Relaxed structures: P-4m2 AlInP2(112) [zincblende (110)] on I41/amd HfSiO4(101)

2 cells of AlInP2(112) on 3 of HfSiO4(101), with [1-10] along [1-1-1]; the film is strained by +0.2% and −4.1% in the plane and +1.7% along its normal. The learned potential PET-MAD placed the film on the substrate, for up to three pairs of terminations. DFT then relaxed up to 6 Å on each side of the interface, with the rest of the substrate held and the rest of the film rigid, and the same atoms of each slab alone.

The strained slab of P-4m2 AlInP2(112) [zincblende (110)] alone (18 Al, 18 In and 36 P atoms), relaxed in r2SCAN+rVV10:
72
Lattice="5.5123 0 0 -0.6751 15.8135 0 0 0 30.24" pbc="T T F"
P 4.921 2.243 6.642
P 4.583 10.15 6.642
P 5.002 5.996 6.83
P 4.664 13.903 6.83
In 3.925 0.078 7.33
In 3.588 7.984 7.33
Al 3.8 4.117 7.41
Al 3.463 12.024 7.41
In 0.687 2.1 8.861
P 2.029 4.212 8.925
Al 0.542 6.069 8.947
In 0.35 10.007 8.861
P 1.691 12.119 8.925
Al 0.204 13.976 8.947
P 2.2 0.087 9.132
P 1.863 7.994 9.132
P 4.705 6.17 10.93
P 4.367 14.076 10.93
Al 3.575 0.133 11.071
P 4.932 2.045 11.092
In 3.395 4.038 11.057
Al 3.237 8.04 11.071
P 4.594 9.951 11.092
In 3.058 11.945 11.057
P 2.191 0.245 12.985
P 1.853 8.152 12.985
Al 0.714 2.097 13.084
In 0.539 6.032 13.069
Al 0.377 10.004 13.084
In 0.201 13.938 13.069
P 2.044 4.013 13.168
P 1.707 11.92 13.168
P 4.863 2.211 15.024
P 4.525 10.118 15.024
In 3.549 0.09 15.108
Al 3.386 4.063 15.123
In 3.211 7.997 15.108
Al 3.049 11.97 15.123
P 4.717 5.979 15.206
P 4.379 13.886 15.206
In 0.709 2.056 17.146
P 2.023 4.177 17.062
In 0.371 9.963 17.146
P 1.685 12.083 17.062
P 2.214 0.038 17.245
Al 0.546 6.028 17.161
P 1.877 7.945 17.245
Al 0.209 13.935 17.161
In 3.403 4.027 19.146
P 4.735 6.139 19.13
In 3.065 11.933 19.146
P 4.398 14.046 19.13
Al 3.578 0.081 19.172
Al 3.24 7.987 19.172
P 4.907 2.008 19.305
P 4.569 9.915 19.305
P 2.182 0.202 21.102
P 1.844 8.108 21.102
Al 0.734 2.077 21.296
P 2.071 3.988 21.296
In 0.53 5.992 21.332
Al 0.396 9.984 21.296
P 1.733 11.895 21.296
In 0.193 13.899 21.332
Al 3.826 3.994 22.83
Al 3.489 11.901 22.83
In 3.932 0.085 22.869
In 3.595 7.992 22.869
P 5.144 2.181 23.39
P 4.807 10.088 23.39
P 4.805 5.939 23.579
P 4.467 13.846 23.579
